Relaxed structures from a DFT study of PdF2 (Pbca)

They can include metastable forms and reference structures, such as a clean host or a free molecule. Learned potentials proposed many of the starting structures, and made any amorphous part.

A crystal (PdF2), relaxed in rev-vdW-DF2:
{"group": "Pa-3", "cell": {"a": 5.321}, "sites": [["F", "8c", 0.1577, 0.6577, 0.8423], ["Pd", "4a", 0, 0, 0]]}

A crystal (PdF2), relaxed in rev-vdW-DF2:
{"group": "Pbca", "cell": {"a": 5.254, "b": 5.456, "c": 5.32}, "sites": [["F", "8c", 0.1523, 0.1647, 0.3474], ["Pd", "4a", 0, 0, 0]]}

A crystal (PdF2), relaxed in rev-vdW-DF2:
{"group": "P4_2/mnm", "cell": {"a": 4.819, "c": 3.551}, "sites": [["F", "4f", 0.1968, 0.8032, 0.5], ["Pd", "2a", 0, 0, 0]]}

A crystal (PdF2), relaxed in rev-vdW-DF2:
{"group": "P4_2/mnm", "cell": {"a": 5.017, "c": 3.367}, "sites": [["F", "4f", 0.1992, 0.1992, 0], ["Pd", "2b", 0, 0, 0.5]]}
